Relaxed structures: Cr on Ga2AsP(001)

The contact is strained to fit the semiconductor's face, in one or more orientations, and the learned potential PET-MAD chose the terminations. DFT then relaxed each cell, with the semiconductor's middle held.

A periodic cell with two interfaces (As16Cr66Ga34P21), relaxed in r2SCAN:
137
Lattice="7.8608 0 0 0 7.8615 0 -1.8437 -1.3719 36.8575" pbc="T T T"
As 0 1.965 0.719
As 3.93 1.965 0.719
As 0 5.896 0.719
As 3.93 5.896 0.719
Ga 1.965 1.965 2.159
Ga 5.896 1.965 2.159
Ga 1.965 5.896 2.159
Ga 5.896 5.896 2.159
P 1.965 0 3.501
P 5.896 0 3.501
P 1.965 3.931 3.501
P 5.896 3.931 3.501
Ga 0 0 4.842
Ga 3.93 0 4.842
Ga 0 3.931 4.842
Ga 3.93 3.931 4.842
As -0.003 1.965 6.244
As -0.004 5.896 6.254
As 3.917 1.966 6.356
As 3.921 5.894 6.39
Ga 5.926 1.988 7.743
Ga 1.904 1.965 7.77
Ga 1.887 5.894 7.798
Ga 5.945 5.852 7.777
P 1.621 -0.228 9.426
P 1.609 4.156 9.423
Ga 6.793 1.966 9.981
Ga 6.855 5.89 10.017
Cr 1.569 1.963 10.157
P 3.937 1.967 10.419
P 4.017 5.905 10.418
Cr 0.255 -0.01 11.256
Cr 3.022 -0.04 11.281
Cr 5.517 0.005 11.325
Cr 0.261 3.939 11.266
Cr 5.514 3.908 11.332
Cr 3.023 3.979 11.268
Cr 2.153 5.899 12.305
Cr -0.442 1.961 12.371
Cr 2.174 1.964 12.361
Cr -0.507 5.895 12.432
Cr 4.799 1.972 12.506
Cr 4.795 5.895 12.523
Cr 1.249 -0.003 13.501
Cr 6.476 -0.004 13.531
Cr 1.252 3.934 13.489
Cr 6.482 3.937 13.542
Cr 3.846 -0.003 13.599
Cr 3.848 3.932 13.595
Cr 0.403 1.966 14.596
Cr 0.407 5.897 14.625
Cr 2.991 5.899 14.643
Cr 3.002 1.968 14.676
Cr 5.65 1.96 14.673
Cr 5.637 5.902 14.697
Cr -0.483 0 15.807
Cr 2.11 0.009 15.8
Cr 4.75 0.001 15.808
Cr -0.492 3.931 15.792
Cr 2.11 3.925 15.807
Cr 4.756 3.938 15.81
Cr 1.263 1.968 16.93
Cr 3.889 1.966 16.913
Cr 6.515 1.966 16.92
Cr 1.263 5.901 16.92
Cr 3.882 5.897 16.921
Cr 6.514 5.901 16.92
Cr 0.367 3.939 18.043
Cr 3.035 3.93 18.015
Cr 0.383 0.002 18.051
Cr 3.028 0.008 18.053
Cr 5.63 0.004 18.067
Cr 5.629 3.935 18.072
Cr 2.136 1.95 19.149
Cr 2.137 5.915 19.145
Cr -0.482 1.968 19.206
Cr 4.806 1.983 19.218
Cr -0.487 5.908 19.19
Cr 4.803 5.897 19.212
Cr 1.276 3.948 20.163
Cr 1.298 0.004 20.342
Cr 3.912 0.011 20.3
Cr 6.562 0.02 20.337
Cr 3.876 3.92 20.314
Cr 6.531 3.932 20.41
Cr 3.051 1.902 21.39
Cr 0.408 5.89 21.421
Cr 3.027 5.97 21.39
Cr 0.458 1.973 21.473
Cr 5.634 2.011 21.494
Cr 5.631 5.851 21.478
P 2.074 3.938 22.261
Cr 4.863 -0.003 22.486
Cr -0.53 0.053 22.511
Cr 4.483 3.942 22.54
Cr -0.334 3.962 22.538
Cr 2.185 -0.181 22.597
P 3.948 1.802 23.546
P 4.004 6.031 23.55
P 0.219 6.085 23.722
P 0.092 1.925 23.769
Ga 5.949 2.997 24.688
Ga 6.032 -0.895 24.78
Ga 2.061 2.216 25.075
Ga 2.144 6.273 25.12
As 5.997 4.827 26.325
As 5.987 0.922 26.392
As 2.115 4.276 26.457
As 2.113 0.365 26.595
Ga 0.071 4.522 27.819
Ga 0.048 0.598 27.889
Ga 4.13 0.58 27.935
Ga 4.11 4.514 27.861
P 0.112 2.576 29.22
P 4.07 2.565 29.242
P 0.101 6.476 29.215
P 4.068 6.464 29.245
Ga 2.086 2.57 30.562
Ga 6.024 2.559 30.58
Ga 2.08 6.493 30.559
Ga 6.022 6.475 30.582
As 2.087 0.593 32.016
As 6.017 0.593 32.016
As 2.087 4.524 32.016
As 6.017 4.524 32.016
Ga 0.121 0.593 33.455
Ga 4.052 0.593 33.455
Ga 0.121 4.524 33.455
Ga 4.052 4.524 33.455
P 0.121 2.559 34.797
P 4.052 2.559 34.797
P 0.121 6.49 34.797
P 4.052 6.49 34.797
Ga 2.087 2.559 36.138
Ga 6.017 2.559 36.138
Ga 2.087 6.49 36.138
Ga 6.017 6.49 36.138

A periodic cell with two interfaces (As12Cr51Ga26P16), relaxed in r2SCAN:
105
Lattice="3.9304 3.9307 0 -7.8608 3.9307 0 -2.1854 -1.2641 37.1006" pbc="T T T"
As -3.93 1.965 0.719
As 0 1.965 0.719
As -3.93 5.896 0.719
Ga -1.965 1.965 2.159
Ga -5.896 5.896 2.159
Ga -1.965 5.896 2.159
P -5.896 3.931 3.501
P -1.965 3.931 3.501
P 1.965 3.931 3.501
Ga -7.861 3.931 4.842
Ga -3.93 3.931 4.842
Ga 0 3.931 4.842
As -3.906 5.849 6.249
As -3.974 2.009 6.274
As -0.012 1.976 6.368
Ga -2.043 2.297 7.713
Ga -5.846 5.804 7.73
Ga -1.979 5.982 7.78
Ga 3.082 3.348 9.271
P -6.097 3.921 9.268
P -1.879 4.144 9.328
P -2.825 1.11 9.574
Ga 0.047 2.155 11.132
Cr -0.505 4.65 11.141
Cr -2.465 2.727 11.214
Cr -4.867 3.101 11.168
Cr -2.995 5.118 11.164
Cr -5.338 5.473 11.172
Cr -7.308 3.585 11.269
Cr 2.073 4.095 11.357
Cr -1.418 3.619 13.146
Cr -3.891 4.113 13.143
Cr -6.345 4.611 13.149
Cr -0.945 1.163 13.237
Cr -3.405 1.674 13.171
Cr -5.843 2.138 13.153
Cr 1.023 3.151 13.235
Cr -4.376 6.545 13.195
Cr -1.925 0.179 15.14
Cr -2.431 2.642 15.146
Cr -4.879 3.128 15.135
Cr -2.902 5.088 15.13
Cr 0.047 2.14 15.181
Cr -7.319 3.607 15.153
Cr -0.459 4.608 15.155
Cr -5.354 5.577 15.152
Cr -0.939 1.166 17.133
Cr -3.394 1.644 17.108
Cr -5.853 2.14 17.122
Cr 1.028 3.118 17.138
Cr -1.44 3.617 17.119
Cr -3.891 4.113 17.132
Cr -6.335 4.59 17.137
Cr -4.384 6.571 17.121
Cr -1.915 0.167 19.104
Cr 0.054 2.135 19.095
Cr -2.413 2.625 19.092
Cr -4.878 3.111 19.101
Cr -7.335 3.612 19.09
Cr -0.456 4.583 19.076
Cr -2.934 5.078 19.085
Cr -5.361 5.587 19.127
Cr -3.416 1.637 20.989
Cr -5.898 2.088 21.023
Cr -1.428 3.565 21.038
Cr -6.332 4.612 21.037
Cr -0.945 1.168 21.086
Cr 0.985 3.16 21.103
Cr -3.895 4.079 21.134
Cr -4.402 6.589 21.164
P -4.251 0.728 22.929
P -2.59 2.582 22.922
Cr -1.934 0.201 23.009
Cr -5.03 2.899 22.981
P -7.472 4.222 23.029
P -3.244 5.542 22.964
Cr -5.527 5.574 22.968
Cr -0.299 2.489 23.254
Ga 1.345 2.668 25.201
Ga -5.638 2.696 25.311
Ga -1.487 2.682 25.399
As -2.208 0.7 26.659
As -6.125 4.667 26.697
As -2.176 4.652 26.683
Ga -0.241 0.66 28.13
Ga -4.158 4.66 28.133
Ga -4.157 0.739 28.152
P -8.073 2.664 29.5
P -4.144 2.694 29.486
P -0.223 2.663 29.455
Ga -6.106 2.669 30.828
Ga -2.174 2.671 30.817
Ga 1.732 2.663 30.816
As -2.185 0.701 32.259
As -6.116 4.632 32.259
As -2.185 4.632 32.259
Ga -4.151 0.701 33.698
Ga -0.22 0.701 33.698
Ga -4.151 4.632 33.698
P -8.081 2.667 35.04
P -4.151 2.667 35.04
P -0.22 2.667 35.04
Ga -6.116 2.667 36.381
Ga -2.185 2.667 36.381
Ga 1.745 2.667 36.381

A periodic cell with two interfaces (As16Cr73Ga34P21), relaxed in r2SCAN:
144
Lattice="7.8608 0 0 0 7.8615 0 1.9697 -1.7041 36.6871" pbc="T T T"
As 3.93 1.965 0.719
As 7.861 1.965 0.719
As 3.93 5.896 0.719
As 7.861 5.896 0.719
Ga 1.965 1.965 2.159
Ga 5.896 1.965 2.159
Ga 1.965 5.896 2.159
Ga 5.896 5.896 2.159
P 1.965 0 3.501
P 5.896 0 3.501
P 1.965 3.931 3.501
P 5.896 3.931 3.501
Ga 3.93 0 4.842
Ga 7.861 0 4.842
Ga 3.93 3.931 4.842
Ga 7.861 3.931 4.842
As 3.942 5.899 6.401
As 3.937 2.013 6.492
As 7.867 2.035 6.494
As 7.863 5.934 6.513
Ga 1.944 0.488 7.138
Ga 5.929 0.488 7.138
Ga 2.017 4.504 7.176
Ga 5.858 4.472 7.169
Ga 3.936 2.219 9.186
Ga 7.865 6.143 9.239
Cr 7.867 2.182 9.365
P 1.841 0.364 9.514
P 6.031 0.364 9.515
P 1.819 4.034 9.495
P 6.053 4.034 9.496
P 3.937 6.15 9.531
Cr 3.936 0.258 10.696
Cr 3.936 4.169 10.673
Cr 1.966 6.137 10.721
Cr 5.906 6.138 10.723
Cr 7.867 0.274 10.902
Cr 1.942 2.211 10.893
Cr 5.93 2.211 10.894
Cr 7.867 4.138 10.899
Cr 3.936 6.137 12.063
Cr 1.98 0.236 12.197
Cr 5.892 0.236 12.196
Cr 3.936 2.209 12.188
Cr 1.977 4.181 12.195
Cr 5.895 4.181 12.195
Cr 7.866 6.137 12.191
Cr 7.867 2.209 12.252
Cr 3.936 0.235 13.616
Cr 3.936 4.181 13.615
Cr 1.976 6.138 13.626
Cr 5.896 6.138 13.626
Cr 7.866 0.24 13.661
Cr 1.976 2.209 13.662
Cr 5.896 2.209 13.662
Cr 7.866 4.175 13.662
Cr 1.975 0.24 15.032
Cr 5.897 0.24 15.032
Cr 3.936 2.208 15.034
Cr 1.974 4.175 15.034
Cr 5.898 4.175 15.034
Cr 3.936 6.138 15.003
Cr 7.866 6.139 15.033
Cr 7.866 2.208 15.057
Cr 3.936 0.241 16.47
Cr 7.866 0.24 16.48
Cr 1.972 2.209 16.486
Cr 5.9 2.209 16.487
Cr 3.936 4.176 16.468
Cr 7.866 4.176 16.48
Cr 1.972 6.139 16.479
Cr 5.899 6.139 16.479
Cr 1.971 0.242 17.903
Cr 5.9 0.242 17.903
Cr 3.936 2.208 17.895
Cr 7.866 2.207 17.911
Cr 1.971 4.174 17.903
Cr 5.901 4.174 17.903
Cr 3.936 6.138 17.885
Cr 7.866 6.139 17.894
Cr 3.936 0.242 19.306
Cr 7.866 0.244 19.306
Cr 1.969 2.208 19.318
Cr 5.903 2.208 19.318
Cr 3.936 4.174 19.305
Cr 7.866 4.172 19.306
Cr 1.97 6.139 19.319
Cr 5.901 6.139 19.319
Cr 3.936 2.208 20.732
Cr 7.866 2.208 20.738
Cr 3.936 6.139 20.724
Cr 7.866 6.139 20.73
Cr 1.971 0.242 20.773
Cr 5.9 0.242 20.773
Cr 1.971 4.174 20.774
Cr 5.901 4.174 20.774
Cr 3.936 0.239 22.109
Cr 7.866 0.24 22.107
Cr 1.972 2.209 22.139
Cr 5.899 2.209 22.139
Cr 3.936 4.178 22.109
Cr 7.866 4.178 22.106
Cr 1.973 6.14 22.146
Cr 5.898 6.14 22.146
P 3.935 2.206 23.329
P 7.866 2.208 23.328
P 3.935 6.138 23.336
P 7.866 6.138 23.33
Ga 1.97 2.223 24.809
Ga 5.901 2.223 24.809
Ga 1.971 6.153 24.816
Ga 5.899 6.153 24.815
As 1.969 0.258 26.254
As 5.9 0.258 26.253
As 1.969 4.186 26.255
As 5.901 4.186 26.255
Ga 3.935 0.258 27.701
Ga 7.865 0.258 27.701
Ga 3.935 4.187 27.702
Ga 7.865 4.187 27.703
P 3.935 2.223 29.054
P 7.866 2.222 29.054
P 3.935 6.154 29.052
P 7.866 6.154 29.053
Ga 1.97 2.226 30.398
Ga 5.9 2.226 30.398
Ga 1.97 6.157 30.397
Ga 5.9 6.157 30.397
As 1.97 0.261 31.845
As 5.9 0.261 31.845
As 1.97 4.192 31.845
As 5.9 4.192 31.845
Ga 3.935 0.261 33.285
Ga 7.865 0.261 33.285
Ga 3.935 4.192 33.285
Ga 7.865 4.192 33.285
P 3.935 2.227 34.627
P 7.865 2.227 34.627
P 3.935 6.157 34.627
P 7.865 6.157 34.627
Ga 1.97 2.227 35.968
Ga 5.9 2.227 35.968
Ga 1.97 6.157 35.968
Ga 5.9 6.157 35.968

A periodic cell with two interfaces (As25Cr81Ga46P28), relaxed in r2SCAN:
180
Lattice="-7.8608 3.9307 0 -3.9304 -7.8615 0 1.0444 -1.0696 39.1658" pbc="T T T"
As -7.861 -5.896 0.719
As -3.93 -5.896 0.719
As -7.861 -1.965 0.719
As -3.93 -1.965 0.719
As -7.861 1.965 0.719
Ga -5.896 -5.896 2.159
Ga -9.826 -1.965 2.159
Ga -5.896 -1.965 2.159
Ga -1.965 -1.965 2.159
Ga -5.896 1.965 2.159
P -9.826 -3.931 3.501
P -5.896 -3.931 3.501
P -1.965 -3.931 3.501
P -5.896 0 3.501
P -1.965 0 3.501
Ga -3.93 -7.861 4.842
Ga -7.861 -3.931 4.842
Ga -3.93 -3.931 4.842
Ga -7.861 0 4.842
Ga -3.93 0 4.842
As -7.804 -5.873 6.266
As -3.909 -5.893 6.306
As -7.887 -1.978 6.314
As -4.003 -1.986 6.257
As -7.839 1.969 6.276
Ga -2.019 -2.019 7.61
Ga -5.822 2.06 7.685
Ga -5.867 -5.852 7.755
Ga -9.833 -1.975 7.807
Ga -5.933 -2.045 7.772
P -1.967 -0.061 8.915
P -5.907 0.039 8.928
P -1.996 -3.893 9.085
P -9.804 -3.915 9.188
P -5.905 -3.975 9.271
Ga -3.945 -0.127 10.135
Ga -7.835 0.729 10.118
Ga -0.071 -0.721 10.179
Ga -3.867 -3.884 10.594
Ga -7.895 -4.127 10.783
As -4.333 -1.654 12.118
As -2.989 -5.566 12.245
As -3.281 1.065 12.215
As -7.483 -0.363 12.307
As -5.953 2.39 12.283
P -0.717 -0.397 12.458
P -5.917 -4.16 12.629
Cr -5.234 -6.189 13.496
Cr -7.896 -4.804 13.51
Cr -3.894 -3.57 13.513
Cr -6.442 -2.167 13.554
Cr -5.287 0.387 13.553
Cr -10.56 -3.583 13.698
Cr -2.629 -0.889 13.675
Cr -7.91 1.681 13.744
Cr -9.182 -0.956 13.814
Cr -3.314 -5.525 14.937
Cr -8.515 -2.906 14.944
Cr -4.604 -1.572 14.921
Cr -3.291 1.061 14.914
Cr -5.913 2.338 14.929
Cr -5.886 -4.184 14.986
Cr -2.006 -2.911 14.981
Cr -7.202 -0.268 14.959
Cr -0.668 -0.278 14.982
Cr -5.258 -6.156 16.322
Cr -7.871 -4.858 16.318
Cr -3.948 -3.549 16.326
Cr -6.56 -2.238 16.332
Cr -5.243 0.39 16.333
Cr -10.493 -3.54 16.373
Cr -9.18 -0.933 16.407
Cr -2.637 -0.926 16.374
Cr -7.873 1.693 16.396
Cr -3.297 -5.519 17.724
Cr -5.909 -4.207 17.733
Cr -8.522 -2.903 17.716
Cr -4.598 -1.58 17.715
Cr -7.215 -0.272 17.722
Cr -0.681 -0.271 17.734
Cr -3.293 1.045 17.712
Cr -5.909 2.348 17.721
Cr -1.986 -2.889 17.75
Cr -5.257 -6.173 19.112
Cr -7.872 -4.864 19.099
Cr -10.495 -3.551 19.128
Cr -3.948 -3.549 19.111
Cr -6.561 -2.239 19.109
Cr -9.187 -0.924 19.136
Cr -5.251 0.383 19.112
Cr -7.875 1.692 19.145
Cr -2.636 -0.928 19.152
Cr -3.294 -5.511 20.519
Cr -5.91 -4.203 20.518
Cr -8.536 -2.893 20.489
Cr -1.978 -2.893 20.527
Cr -4.596 -1.583 20.513
Cr -7.222 -0.27 20.504
Cr -0.671 -0.28 20.523
Cr -3.289 1.036 20.513
Cr -5.913 2.341 20.513
Cr -5.258 -6.17 21.894
Cr -7.87 -4.868 21.857
Cr -3.944 -3.551 21.885
Cr -10.51 -3.55 21.887
Cr -6.569 -2.247 21.867
Cr -9.201 -0.923 21.882
Cr -5.253 0.38 21.884
Cr -7.888 1.697 21.914
Cr -2.633 -0.926 21.953
Cr -8.532 -2.901 23.232
Cr -7.222 -0.283 23.243
Cr -3.307 -5.529 23.313
Cr -5.889 -4.213 23.295
Cr -1.994 -2.885 23.289
Cr -4.58 -1.611 23.291
Cr -0.671 -0.257 23.302
Cr -3.255 1.033 23.31
Cr -5.921 2.37 23.281
Cr -7.875 -4.807 24.537
Cr -5.24 -6.172 24.64
Cr -10.463 -3.579 24.643
Cr -3.977 -3.502 24.647
Cr -6.579 -2.237 24.583
Cr -9.193 -0.966 24.618
Cr -5.261 0.331 24.609
Cr -7.873 1.683 24.724
Cr -2.664 -0.971 24.897
P -1.978 -3.019 25.733
P -8.507 -2.892 25.694
P -7.242 -0.297 25.703
P -0.685 -0.214 25.789
P -5.703 2.244 25.758
P -4.701 -1.549 25.889
Ga -5.957 -4.231 26.217
Ga -3.305 1.239 26.189
Ga -3.366 -5.422 26.344
Ga -2.948 -1.293 27.626
Ga -7.049 2.837 27.571
Ga -6.432 -1.063 27.761
As -2.908 -6.757 28.563
As -6.694 -3.286 28.615
As -2.998 0.913 28.679
As -2.882 -3.393 28.771
As -6.872 0.925 29.037
Ga -8.756 -3.013 30.048
Ga -4.852 -6.904 30.085
Ga -4.814 -3.067 30.204
Ga -1.068 -3.059 30.321
Ga -4.82 0.938 30.3
P -8.78 -4.924 31.532
P -4.855 -1.083 31.55
P -0.944 -1.01 31.509
P -4.871 -5.019 31.551
P -8.774 -1.126 31.554
Ga -6.823 -4.989 32.889
Ga -2.896 -5.025 32.881
Ga -6.813 -1.077 32.891
Ga -2.889 -1.06 32.883
Ga -6.834 2.877 32.866
As -2.886 -6.966 34.324
As -6.816 -3.035 34.324
As -2.886 -3.035 34.324
As -6.816 0.896 34.324
As -2.886 0.896 34.324
Ga -4.851 -6.966 35.764
Ga -8.782 -3.035 35.764
Ga -4.851 -3.035 35.764
Ga -0.921 -3.035 35.764
Ga -4.851 0.896 35.764
P -8.782 -5 37.105
P -4.851 -5 37.105
P -8.782 -1.07 37.105
P -4.851 -1.07 37.105
P -0.921 -1.07 37.105
Ga -6.816 -5 38.446
Ga -2.886 -5 38.446
Ga -6.816 -1.07 38.446
Ga -2.886 -1.07 38.446
Ga -6.816 2.861 38.446
